Relaxed structures from a DFT study of these cases:
- butanethiol adsorbed on amorphous Si3N4 with 4.3 F and 4.3 NH per nm²
- the reaction BuSH → SBu* + H* (by S-H scission, opening one of the surface's Si-N bonds; BuSH = butanethiol) on amorphous Si3N4 with 4.3 F and 4.3 NH per nm²
- the reaction F* + BuSH → SBu* + HF (BuSH = butanethiol) on amorphous Si3N4 with 4.3 F and 4.3 NH per nm²

They can include metastable forms and reference structures, such as a clean host or a free molecule. Learned potentials proposed many of the starting structures, and made any amorphous part.

A slab (C4F5H28N41SSi31), relaxed in r2SCAN+rVV10 with the first 39 atoms held:
110
Lattice="10.7284 0 0 0.5929 10.8538 0 0 0 30" pbc="T T F"
H 2.188 4.547 6
H 5.754 2.33 6.18
H 10.494 4.26 6.169
H 3.997 7.335 6.398
H 6.981 8.052 6.418
H 3.483 2.948 6.589
H 6.258 10.457 6.727
H 5.228 4.858 6.786
Si 1.007 4.578 6.898
H 1.956 8.568 7.009
H 10.335 1.802 7.178
N 3.734 6.919 7.282
Si 5.192 1.868 7.478
N 3.711 2.662 7.536
N 8.811 6.255 7.483
H 2.967 10.382 7.474
N 5.474 0.144 7.553
H 8.732 0.884 7.606
H 11.187 8.916 7.608
N 0.959 6.191 7.706
Si 7.428 7.49 7.714
N 8.138 0.096 7.828
Si 4.791 5.75 7.882
Si 2.231 7.385 7.867
N 10.335 8.554 8.019
N 1.193 3.546 8.276
Si 10.277 6.88 8.401
N 3.258 10.443 8.433
Si 10.619 2.415 8.501
N 6.178 6.616 8.522
Si 6.696 0.455 8.708
N 6.376 2.136 8.84
Si 2.89 3.427 8.774
Si 9.291 9.658 8.783
Si 8.696 4.95 8.914
N 7.897 8.588 8.904
N 9.094 3.269 8.985
N 3.942 4.813 9.137
N 2.371 7.853 9.543
Si 2.266 0.8 9.616
N 0.542 1.138 9.561
Si 3.481 9.265 9.638
Si 7.496 3.032 9.815
N 9.794 5.959 9.791
N 7.268 4.738 9.883
N 3.088 2.27 10.001
N 4.98 8.646 10.034
Si 6.641 8.915 10.038
Si 6.419 6.199 10.212
N 7.105 10.53 10.348
N 9.647 10.509 10.315
Si 3.922 5.1 10.827
N 3.423 10.569 10.809
Si 10.529 0.25 10.895
Si 1.95 7.077 11.112
N 7.06 7.576 11.067
N 5.005 6.297 11.24
N 2.295 5.343 11.285
N 7.788 2.444 11.416
Si 10.014 5.754 11.46
Si 8.428 10.327 11.518
Si 3.659 2.455 11.63
N 4.643 3.806 11.642
Si 4.683 7.951 11.639
N 0.961 9.676 11.627
N 11.092 7.057 11.748
N 10.492 4.109 11.827
N 4.748 1.268 12.22
Si 9.422 2.74 12.232
N 3.021 7.995 12.152
N 10.481 1.358 12.254
Si 1.424 4.24 12.336
Si 4.373 10.704 12.267
Si 10.63 8.569 12.448
N 8.947 8.858 12.379
Si 6.467 1.745 12.482
H 4.995 4.09 12.55
N 8.702 6.02 12.533
Si 7.913 7.51 12.51
N 2.206 2.708 12.56
N 5.272 9.27 12.63
N 7.388 0.389 12.892
Si 2.125 9.361 12.881
Si 1.271 1.397 13.207
H 8.636 5.405 13.333
N 2.928 10.846 13.316
H 5.326 9.074 13.63
F 6.316 2.783 13.681
F 8.978 3.047 13.73
F 1.399 4.925 13.783
F 7.033 7.543 13.843
H 7.941 10.733 13.761
N 0.844 8.797 13.887
H 3.809 5.917 14.142
F 0.8 1.791 14.665
H 0.957 8.145 14.65
H 3.629 3.452 14.775
H 5.304 5.975 15.085
C 4.219 6.084 15.143
S 3.82 7.83 15.476
H 5.04 3.541 15.811
C 3.953 3.667 15.799
C 3.604 5.113 16.135
H 2.518 5.242 16.138
H 3.549 1.647 16.484
H 2.214 2.768 16.724
H 4.4 7.916 16.686
C 3.3 2.675 16.751
H 3.956 5.351 17.145
H 3.63 2.845 17.779

A slab (C4F5H28N41SSi31), relaxed in r2SCAN+rVV10 with the first 39 atoms held:
110
Lattice="10.7284 0 0 0.5929 10.8538 0 0 0 30" pbc="T T F"
H 2.188 4.547 6
H 5.754 2.33 6.18
H 10.494 4.26 6.169
H 3.997 7.335 6.398
H 6.981 8.052 6.418
H 3.483 2.948 6.589
H 6.258 10.457 6.727
H 5.228 4.858 6.786
Si 1.007 4.578 6.898
H 1.956 8.568 7.009
H 10.335 1.802 7.178
N 3.734 6.919 7.282
Si 5.192 1.868 7.478
N 3.711 2.662 7.536
N 8.811 6.255 7.483
H 2.967 10.382 7.474
N 5.474 0.144 7.553
H 8.732 0.884 7.606
H 11.187 8.916 7.608
N 0.959 6.191 7.706
Si 7.428 7.49 7.714
N 8.138 0.096 7.828
Si 4.791 5.75 7.882
Si 2.231 7.385 7.867
N 10.335 8.554 8.019
N 1.193 3.546 8.276
Si 10.277 6.88 8.401
N 3.258 10.443 8.433
Si 10.619 2.415 8.501
N 6.178 6.616 8.522
Si 6.696 0.455 8.708
N 6.376 2.136 8.84
Si 2.89 3.427 8.774
Si 9.291 9.658 8.783
Si 8.696 4.95 8.914
N 7.897 8.588 8.904
N 9.094 3.269 8.985
N 3.942 4.813 9.137
N 2.371 7.853 9.543
Si 2.267 0.8 9.616
N 0.542 1.139 9.562
Si 3.481 9.263 9.639
Si 7.495 3.034 9.816
N 9.794 5.96 9.791
N 7.269 4.74 9.882
N 3.088 2.269 10.002
N 4.98 8.648 10.037
Si 6.64 8.916 10.038
Si 6.418 6.198 10.211
N 7.105 10.531 10.347
N 9.645 10.511 10.314
Si 3.926 5.092 10.83
N 3.422 10.568 10.81
Si 10.525 0.255 10.894
Si 1.954 7.072 11.109
N 7.059 7.577 11.069
N 5.004 6.297 11.227
N 2.296 5.341 11.283
N 7.788 2.45 11.418
Si 10.016 5.753 11.458
Si 8.426 10.326 11.517
Si 3.66 2.461 11.631
Si 4.683 7.943 11.641
N 0.956 9.682 11.627
N 4.648 3.806 11.657
N 11.094 7.056 11.744
N 10.494 4.108 11.821
N 3.021 8.002 12.141
N 4.746 1.269 12.223
Si 9.422 2.745 12.23
N 10.479 1.36 12.258
Si 1.426 4.243 12.337
Si 4.373 10.707 12.266
Si 10.634 8.567 12.444
N 8.951 8.858 12.38
Si 6.464 1.753 12.485
N 8.708 6.022 12.536
Si 7.918 7.509 12.507
N 2.206 2.711 12.566
H 4.878 4.129 12.601
N 5.266 9.269 12.628
N 7.378 0.386 12.886
Si 2.127 9.361 12.863
Si 1.27 1.399 13.206
H 8.625 5.394 13.323
N 2.926 10.844 13.315
H 5.461 9.108 13.61
F 6.332 2.767 13.702
F 8.984 3.052 13.731
F 1.369 4.931 13.782
F 7.036 7.551 13.842
H 7.979 10.761 13.773
N 0.859 8.782 13.884
H 0.972 8.084 14.605
F 0.812 1.786 14.672
S 4.401 5.609 14.728
H 3.792 2.705 14.904
H 5.681 5.43 15.1
H 2.575 4.658 15.845
H 3.413 0.36 15.851
C 4.046 3.078 15.902
H 5.133 2.985 15.997
C 3.648 4.539 16.002
C 3.735 0.748 16.821
H 4.817 0.611 16.9
H 2.276 2.33 16.868
C 3.361 2.218 16.959
H 3.89 4.953 16.983
H 3.265 0.138 17.595
H 3.633 2.581 17.956

A slab (C4F5H28N41SSi31), relaxed in r2SCAN+rVV10 with the first 39 atoms held:
110
Lattice="10.7284 0 0 0.5929 10.8538 0 0 0 30" pbc="T T F"
H 2.188 4.547 6
H 5.754 2.33 6.18
H 10.494 4.26 6.169
H 3.997 7.335 6.398
H 6.981 8.052 6.418
H 3.483 2.948 6.589
H 6.258 10.457 6.727
H 5.228 4.858 6.786
Si 1.007 4.578 6.898
H 1.956 8.568 7.009
H 10.335 1.802 7.178
N 3.734 6.919 7.282
Si 5.192 1.868 7.478
N 3.711 2.662 7.536
N 8.811 6.255 7.483
H 2.967 10.382 7.474
N 5.474 0.144 7.553
H 8.732 0.884 7.606
H 11.187 8.916 7.608
N 0.959 6.191 7.706
Si 7.428 7.49 7.714
N 8.138 0.096 7.828
Si 4.791 5.75 7.882
Si 2.231 7.385 7.867
N 10.335 8.554 8.019
N 1.193 3.546 8.276
Si 10.277 6.88 8.401
N 3.258 10.443 8.433
Si 10.619 2.415 8.501
N 6.178 6.616 8.522
Si 6.696 0.455 8.708
N 6.376 2.136 8.84
Si 2.89 3.427 8.774
Si 9.291 9.658 8.783
Si 8.696 4.95 8.914
N 7.897 8.588 8.904
N 9.094 3.269 8.985
N 3.942 4.813 9.137
N 2.371 7.853 9.543
Si 2.269 0.801 9.616
N 0.545 1.141 9.562
Si 3.482 9.264 9.641
Si 7.496 3.032 9.815
N 9.793 5.961 9.791
N 7.269 4.739 9.884
N 3.089 2.271 10.002
N 4.981 8.646 10.037
Si 6.641 8.916 10.039
Si 6.419 6.199 10.212
N 7.107 10.531 10.347
N 9.647 10.515 10.311
Si 3.924 5.096 10.828
N 3.426 10.57 10.81
Si 10.529 0.253 10.894
Si 1.953 7.076 11.107
N 7.054 7.579 11.074
N 5.004 6.294 11.232
N 2.298 5.343 11.294
N 7.787 2.444 11.417
Si 10.013 5.753 11.459
Si 8.431 10.328 11.515
Si 3.661 2.456 11.632
N 4.646 3.806 11.648
Si 4.69 7.943 11.643
N 0.961 9.677 11.621
N 11.096 7.053 11.748
N 10.489 4.105 11.815
N 3.023 8.005 12.137
N 4.749 1.267 12.22
Si 9.42 2.739 12.23
N 10.481 1.357 12.258
Si 1.418 4.232 12.329
Si 4.374 10.705 12.268
Si 10.636 8.568 12.444
N 8.956 8.859 12.367
Si 6.467 1.745 12.485
N 8.705 6.023 12.535
Si 7.92 7.514 12.512
N 2.207 2.706 12.563
H 4.98 4.102 12.56
N 5.268 9.27 12.632
N 7.384 0.384 12.89
Si 2.127 9.363 12.869
Si 1.271 1.396 13.21
H 8.624 5.403 13.33
N 2.927 10.845 13.314
H 5.45 9.1 13.615
F 6.321 2.779 13.685
F 8.981 3.049 13.729
F 1.361 4.903 13.785
H 7.965 10.745 13.769
F 7.059 7.58 13.851
N 0.854 8.792 13.882
H 2.998 6.354 14.123
H 0.972 8.13 14.635
F 0.811 1.79 14.672
H 3.708 3.841 14.718
S 3.825 6.768 15.092
H 4.062 1.334 15.151
H 5.191 4.149 15.61
C 4.106 4.051 15.718
H 5.487 1.652 16.146
C 4.397 1.576 16.163
C 3.525 5.362 16.217
H 2.448 5.282 16.376
C 3.769 2.881 16.636
H 2.681 2.768 16.686
H 4.121 0.742 16.811
H 3.979 5.655 17.167
H 4.107 3.107 17.654

A slab (C4F5H28N41SSi31), relaxed in r2SCAN+rVV10 with the first 39 atoms held:
110
Lattice="10.7284 0 0 0.5929 10.8538 0 0 0 30" pbc="T T F"
H 2.188 4.547 6
H 5.754 2.33 6.18
H 10.494 4.26 6.169
H 3.997 7.335 6.398
H 6.981 8.052 6.418
H 3.483 2.948 6.589
H 6.258 10.457 6.727
H 5.228 4.858 6.786
Si 1.007 4.578 6.898
H 1.956 8.568 7.009
H 10.335 1.802 7.178
N 3.734 6.919 7.282
Si 5.192 1.868 7.478
N 3.711 2.662 7.536
N 8.811 6.255 7.483
H 2.967 10.382 7.474
N 5.474 0.144 7.553
H 8.732 0.884 7.606
H 11.187 8.916 7.608
N 0.959 6.191 7.706
Si 7.428 7.49 7.714
N 8.138 0.096 7.828
Si 4.791 5.75 7.882
Si 2.231 7.385 7.867
N 10.335 8.554 8.019
N 1.193 3.546 8.276
Si 10.277 6.88 8.401
N 3.258 10.443 8.433
Si 10.619 2.415 8.501
N 6.178 6.616 8.522
Si 6.696 0.455 8.708
N 6.376 2.136 8.84
Si 2.89 3.427 8.774
Si 9.291 9.658 8.783
Si 8.696 4.95 8.914
N 7.897 8.588 8.904
N 9.094 3.269 8.985
N 3.942 4.813 9.137
N 2.371 7.853 9.543
Si 2.267 0.8 9.617
N 0.542 1.138 9.561
Si 3.483 9.263 9.637
Si 7.496 3.031 9.817
N 9.795 5.959 9.791
N 7.27 4.738 9.884
N 3.085 2.271 10.004
N 4.98 8.639 10.023
Si 6.639 8.918 10.036
Si 6.42 6.198 10.21
N 7.105 10.531 10.345
N 9.645 10.512 10.317
Si 3.925 5.098 10.827
N 3.424 10.566 10.809
Si 10.526 0.256 10.895
Si 1.956 7.074 11.11
N 7.058 7.577 11.066
N 5.008 6.295 11.237
N 2.298 5.343 11.287
N 7.788 2.446 11.422
Si 10.02 5.752 11.458
Si 8.425 10.331 11.52
Si 3.659 2.458 11.633
N 4.648 3.805 11.64
Si 4.693 7.949 11.635
N 0.958 9.681 11.627
N 11.096 7.057 11.745
N 10.498 4.109 11.826
N 3.029 8 12.145
N 4.748 1.271 12.223
Si 9.424 2.744 12.234
N 10.483 1.361 12.257
Si 1.428 4.244 12.344
Si 4.378 10.707 12.264
Si 10.634 8.568 12.445
N 8.95 8.858 12.38
Si 6.465 1.748 12.491
N 8.709 6.021 12.533
Si 7.919 7.507 12.503
N 2.211 2.713 12.573
H 4.985 4.094 12.552
N 5.281 9.277 12.602
N 7.382 0.388 12.896
Si 2.13 9.363 12.864
Si 1.274 1.399 13.211
H 8.626 5.396 13.324
N 2.929 10.844 13.315
H 5.556 9.196 13.581
F 6.307 2.783 13.691
F 8.98 3.054 13.732
F 1.388 4.935 13.786
F 7.028 7.538 13.832
H 7.9 10.725 13.761
N 0.861 8.781 13.884
H 4.242 5.751 14.008
H 0.97 8.079 14.603
F 0.807 1.78 14.674
H 3.935 8.076 14.72
H 4.027 4.409 15.14
C 4.359 5.445 15.053
H 5.424 5.474 15.291
H 2.479 6.234 15.7
C 3.904 7.84 15.789
C 3.535 6.364 15.949
S 5.848 9.86 15.984
H 6.033 7.531 16.072
H 3.13 8.478 16.228
H 4.688 10.517 16.164
C 5.242 8.195 16.421
H 3.643 6.068 16.998
H 5.191 8.113 17.508

A slab (C4F5H28N41SSi31), relaxed in r2SCAN+rVV10 with the first 39 atoms held:
110
Lattice="10.7284 0 0 0.5929 10.8538 0 0 0 30" pbc="T T F"
H 2.188 4.547 6
H 5.754 2.33 6.18
H 10.494 4.26 6.169
H 3.997 7.335 6.398
H 6.981 8.052 6.418
H 3.483 2.948 6.589
H 6.258 10.457 6.727
H 5.228 4.858 6.786
Si 1.007 4.578 6.898
H 1.956 8.568 7.009
H 10.335 1.802 7.178
N 3.734 6.919 7.282
Si 5.192 1.868 7.478
N 3.711 2.662 7.536
N 8.811 6.255 7.483
H 2.967 10.382 7.474
N 5.474 0.144 7.553
H 8.732 0.884 7.606
H 11.187 8.916 7.608
N 0.959 6.191 7.706
Si 7.428 7.49 7.714
N 8.138 0.096 7.828
Si 4.791 5.75 7.882
Si 2.231 7.385 7.867
N 10.335 8.554 8.019
N 1.193 3.546 8.276
Si 10.277 6.88 8.401
N 3.258 10.443 8.433
Si 10.619 2.415 8.501
N 6.178 6.616 8.522
Si 6.696 0.455 8.708
N 6.376 2.136 8.84
Si 2.89 3.427 8.774
Si 9.291 9.658 8.783
Si 8.696 4.95 8.914
N 7.897 8.588 8.904
N 9.094 3.269 8.985
N 3.942 4.813 9.137
N 2.371 7.853 9.543
Si 2.267 0.8 9.616
N 0.543 1.139 9.561
Si 3.481 9.263 9.638
Si 7.496 3.032 9.817
N 9.795 5.958 9.791
N 7.269 4.738 9.883
N 3.085 2.271 10.004
N 4.98 8.645 10.03
Si 6.64 8.916 10.037
Si 6.42 6.198 10.211
N 7.105 10.531 10.346
N 9.644 10.515 10.314
Si 3.924 5.096 10.828
N 3.421 10.566 10.81
Si 10.525 0.258 10.893
Si 1.955 7.071 11.108
N 7.057 7.577 11.067
N 5.006 6.295 11.235
N 2.297 5.341 11.283
N 7.787 2.447 11.421
Si 10.017 5.753 11.46
Si 8.426 10.328 11.518
Si 3.658 2.458 11.635
N 4.646 3.805 11.645
Si 4.69 7.948 11.638
N 0.957 9.682 11.622
N 11.096 7.057 11.744
N 10.497 4.111 11.833
N 3.025 8 12.139
N 4.747 1.268 12.222
Si 9.422 2.746 12.235
N 10.48 1.362 12.255
Si 1.429 4.247 12.348
Si 4.378 10.703 12.261
Si 10.633 8.569 12.44
N 8.952 8.858 12.372
Si 6.466 1.745 12.489
N 8.706 6.022 12.533
Si 7.917 7.51 12.507
N 2.208 2.712 12.572
H 4.979 4.095 12.559
N 5.271 9.269 12.625
N 7.382 0.384 12.893
Si 2.128 9.362 12.858
Si 1.269 1.401 13.207
H 8.63 5.405 13.33
N 2.927 10.844 13.313
H 5.453 9.143 13.621
F 6.309 2.771 13.695
F 8.977 3.048 13.734
F 1.403 4.941 13.787
F 7.037 7.555 13.836
H 7.93 10.73 13.764
N 0.86 8.783 13.88
H 4.904 5.769 14.054
H 0.972 8.073 14.591
F 0.807 1.773 14.673
H 3.571 7.755 14.716
C 4.837 5.419 15.09
H 3.927 4.819 15.179
H 5.692 4.769 15.278
H 4.295 10.787 15.392
C 3.626 7.528 15.787
H 5.739 7.183 15.925
C 4.814 6.61 16.039
H 2.7 6.992 16.033
S 5.045 9.947 16.126
H 2.746 9.394 16.477
C 3.666 8.821 16.587
H 4.786 6.262 17.077
H 3.797 8.609 17.65

A slab (C4F5H28N41SSi31), relaxed in r2SCAN+rVV10 with the first 39 atoms held:
110
Lattice="10.7284 0 0 0.5929 10.8538 0 0 0 30" pbc="T T F"
H 2.188 4.547 6
H 5.754 2.33 6.18
H 10.494 4.26 6.169
H 3.997 7.335 6.398
H 6.981 8.052 6.418
H 3.483 2.948 6.589
H 6.258 10.457 6.727
H 5.228 4.858 6.786
Si 1.007 4.578 6.898
H 1.956 8.568 7.009
H 10.335 1.802 7.178
N 3.734 6.919 7.282
Si 5.192 1.868 7.478
N 3.711 2.662 7.536
N 8.811 6.255 7.483
H 2.967 10.382 7.474
N 5.474 0.144 7.553
H 8.732 0.884 7.606
H 11.187 8.916 7.608
N 0.959 6.191 7.706
Si 7.428 7.49 7.714
N 8.138 0.096 7.828
Si 4.791 5.75 7.882
Si 2.231 7.385 7.867
N 10.335 8.554 8.019
N 1.193 3.546 8.276
Si 10.277 6.88 8.401
N 3.258 10.443 8.433
Si 10.619 2.415 8.501
N 6.178 6.616 8.522
Si 6.696 0.455 8.708
N 6.376 2.136 8.84
Si 2.89 3.427 8.774
Si 9.291 9.658 8.783
Si 8.696 4.95 8.914
N 7.897 8.588 8.904
N 9.094 3.269 8.985
N 3.942 4.813 9.137
N 2.371 7.853 9.543
Si 2.267 0.8 9.616
N 0.543 1.138 9.56
Si 3.483 9.262 9.637
Si 7.495 3.032 9.817
N 9.794 5.96 9.79
N 7.269 4.738 9.884
N 3.084 2.27 10.004
N 4.981 8.642 10.029
Si 6.641 8.917 10.037
Si 6.42 6.198 10.211
N 7.105 10.532 10.346
N 9.645 10.514 10.314
Si 3.926 5.095 10.828
N 3.423 10.566 10.81
Si 10.526 0.256 10.893
Si 1.958 7.072 11.11
N 7.057 7.578 11.069
N 5.008 6.293 11.238
N 2.3 5.341 11.289
N 7.787 2.445 11.42
Si 10.018 5.752 11.457
Si 8.427 10.329 11.519
Si 3.658 2.459 11.634
N 4.652 3.802 11.637
Si 4.696 7.947 11.639
N 0.959 9.68 11.623
N 11.098 7.055 11.742
N 10.494 4.106 11.817
N 3.03 7.999 12.144
N 4.747 1.271 12.224
Si 9.422 2.745 12.23
N 10.481 1.36 12.255
Si 1.422 4.244 12.343
Si 4.38 10.706 12.261
Si 10.636 8.567 12.441
N 8.955 8.858 12.373
Si 6.465 1.747 12.49
H 4.99 4.09 12.549
N 8.709 6.021 12.531
Si 7.922 7.509 12.505
N 2.208 2.714 12.572
N 5.278 9.276 12.615
N 7.38 0.384 12.894
Si 2.13 9.361 12.857
Si 1.268 1.402 13.207
H 8.635 5.404 13.329
N 2.927 10.845 13.311
H 5.513 9.164 13.599
F 6.311 2.78 13.691
F 8.981 3.052 13.729
F 1.357 4.937 13.781
F 7.041 7.554 13.834
H 7.928 10.735 13.769
N 0.866 8.78 13.881
H 3.992 5.34 14.074
H 0.972 8.075 14.597
F 0.809 1.775 14.673
H 4.162 7.743 14.652
C 4.15 5.054 15.119
H 3.604 4.126 15.295
H 5.215 4.859 15.259
H 4.072 10.709 15.362
H 5.475 7.32 15.728
C 4.394 7.482 15.691
H 2.593 6.31 15.919
C 3.675 6.182 16.028
S 4.986 10.175 16.194
C 4.045 8.652 16.593
H 2.983 8.9 16.556
H 3.853 5.918 17.076
H 4.287 8.423 17.632

A slab (F5H18N41Si31), relaxed in r2SCAN+rVV10 with the first 39 atoms held:
95
Lattice="10.7284 0 0 0.5929 10.8538 0 0 0 30" pbc="T T F"
H 2.188 4.547 6
H 5.754 2.33 6.18
H 10.494 4.261 6.169
H 3.997 7.335 6.398
H 6.981 8.052 6.417
H 3.483 2.948 6.589
H 6.258 10.457 6.727
H 5.228 4.859 6.786
Si 1.007 4.577 6.898
H 1.956 8.568 7.009
H 10.335 1.802 7.178
N 3.734 6.919 7.282
Si 5.192 1.868 7.478
N 3.711 2.662 7.536
N 8.811 6.255 7.483
H 2.967 10.382 7.474
N 5.474 0.144 7.553
H 8.732 0.884 7.606
H 11.187 8.916 7.608
N 0.959 6.191 7.706
Si 7.428 7.49 7.714
N 8.138 0.096 7.828
Si 4.791 5.75 7.882
Si 2.231 7.385 7.867
N 10.335 8.554 8.019
N 1.193 3.546 8.275
Si 10.277 6.88 8.401
N 3.258 10.443 8.433
Si 10.619 2.415 8.501
N 6.178 6.616 8.522
Si 6.697 0.455 8.707
N 6.376 2.136 8.839
Si 2.889 3.427 8.774
Si 9.291 9.658 8.783
Si 8.696 4.95 8.914
N 7.897 8.588 8.904
N 9.094 3.269 8.985
N 3.942 4.813 9.137
N 2.371 7.853 9.543
Si 2.267 0.8 9.617
N 0.543 1.139 9.56
Si 3.481 9.263 9.638
Si 7.495 3.033 9.816
N 9.794 5.96 9.792
N 7.269 4.739 9.883
N 3.086 2.27 10.003
N 4.98 8.643 10.031
Si 6.64 8.917 10.037
Si 6.419 6.198 10.211
N 7.105 10.531 10.347
N 9.645 10.512 10.313
Si 3.922 5.097 10.827
N 3.424 10.566 10.809
Si 10.526 0.255 10.893
Si 1.954 7.072 11.111
N 7.056 7.578 11.07
N 5.007 6.293 11.238
N 2.295 5.341 11.282
N 7.785 2.449 11.419
Si 10.016 5.752 11.461
Si 8.427 10.327 11.516
Si 3.656 2.457 11.633
N 4.644 3.804 11.643
Si 4.687 7.945 11.636
N 0.959 9.679 11.62
N 11.095 7.056 11.744
N 10.495 4.11 11.83
N 3.025 7.997 12.147
N 4.747 1.269 12.219
Si 9.423 2.743 12.233
N 10.48 1.359 12.255
Si 1.427 4.244 12.346
Si 4.372 10.709 12.266
Si 10.635 8.568 12.441
N 8.952 8.859 12.376
Si 6.464 1.749 12.486
N 8.705 6.023 12.535
Si 7.918 7.511 12.507
N 2.207 2.709 12.568
H 4.986 4.093 12.553
N 5.269 9.273 12.618
N 7.377 0.384 12.888
Si 2.127 9.363 12.862
Si 1.27 1.399 13.212
H 8.635 5.407 13.335
N 2.927 10.843 13.314
H 5.511 9.124 13.59
F 6.309 2.775 13.691
F 8.975 3.044 13.731
F 1.4 4.937 13.783
F 7.032 7.563 13.837
H 7.999 10.768 13.78
N 0.856 8.789 13.88
H 0.956 8.104 14.615
F 0.795 1.779 14.669

A slab (C4F4H27N41SSi31), relaxed in r2SCAN+rVV10 with the first 39 atoms held:
108
Lattice="10.7284 0 0 0.5929 10.8538 0 0 0 30" pbc="T T F"
H 2.188 4.547 6
H 5.754 2.33 6.18
H 10.494 4.261 6.169
H 3.997 7.335 6.398
H 6.981 8.052 6.417
H 3.483 2.948 6.589
H 6.258 10.457 6.727
H 5.228 4.859 6.786
Si 1.007 4.577 6.898
H 1.956 8.568 7.009
H 10.335 1.802 7.178
N 3.734 6.919 7.282
Si 5.192 1.868 7.478
N 3.711 2.662 7.536
N 8.811 6.255 7.483
H 2.967 10.382 7.474
N 5.474 0.144 7.553
H 8.732 0.884 7.606
H 11.187 8.916 7.608
N 0.959 6.191 7.706
Si 7.428 7.49 7.714
N 8.138 0.096 7.828
Si 4.791 5.75 7.882
Si 2.231 7.385 7.867
N 10.335 8.554 8.019
N 1.193 3.546 8.275
Si 10.277 6.88 8.401
N 3.258 10.443 8.433
Si 10.619 2.415 8.501
N 6.178 6.616 8.522
Si 6.697 0.455 8.707
N 6.376 2.136 8.839
Si 2.889 3.427 8.774
Si 9.291 9.658 8.783
Si 8.696 4.95 8.914
N 7.897 8.588 8.904
N 9.094 3.269 8.985
N 3.942 4.813 9.137
N 2.371 7.853 9.543
Si 2.267 0.801 9.615
N 0.543 1.139 9.56
Si 3.482 9.263 9.635
Si 7.495 3.033 9.815
N 9.804 5.954 9.783
N 7.27 4.741 9.885
N 3.086 2.271 10.004
N 4.98 8.64 10.015
Si 6.639 8.921 10.043
Si 6.423 6.203 10.218
N 7.109 10.534 10.346
N 9.648 10.509 10.314
Si 3.926 5.095 10.826
N 3.422 10.568 10.807
Si 10.529 0.253 10.892
Si 1.961 7.07 11.11
N 7.039 7.592 11.101
N 5.005 6.294 11.235
N 2.299 5.339 11.284
N 7.788 2.444 11.418
Si 10.026 5.746 11.445
Si 8.431 10.317 11.517
Si 3.659 2.46 11.634
N 4.65 3.806 11.643
Si 4.694 7.95 11.628
N 0.963 9.678 11.621
N 11.102 7.049 11.743
N 10.502 4.103 11.82
N 3.031 7.998 12.143
N 4.748 1.273 12.221
Si 9.427 2.741 12.225
N 10.482 1.357 12.254
Si 1.43 4.242 12.343
Si 4.369 10.715 12.262
Si 10.642 8.562 12.434
N 8.963 8.848 12.369
Si 6.467 1.743 12.483
N 8.703 6.003 12.491
N 2.211 2.711 12.572
H 4.992 4.096 12.553
Si 7.91 7.499 12.554
N 5.262 9.289 12.596
N 7.379 0.378 12.889
Si 2.133 9.362 12.859
Si 1.27 1.4 13.21
H 8.578 5.354 13.255
N 2.924 10.847 13.313
H 5.602 9.152 13.544
F 6.319 2.769 13.693
F 8.979 3.047 13.724
F 1.39 4.934 13.784
H 7.941 10.732 13.765
N 0.865 8.777 13.88
S 6.9 7.469 14.452
H 0.985 8.066 14.587
F 0.793 1.786 14.668
H 9.892 6.48 14.853
H 8.844 8.695 15.214
H 8.032 4.951 15.448
C 8.334 7.798 15.572
H 10.426 4.132 15.727
C 9.315 6.652 15.768
C 8.695 5.339 16.227
H 10.039 6.992 16.52
H 7.846 8.044 16.517
C 9.753 4.3 16.569
H 9.3 3.34 16.82
H 8.054 5.528 17.096
H 10.359 4.623 17.42
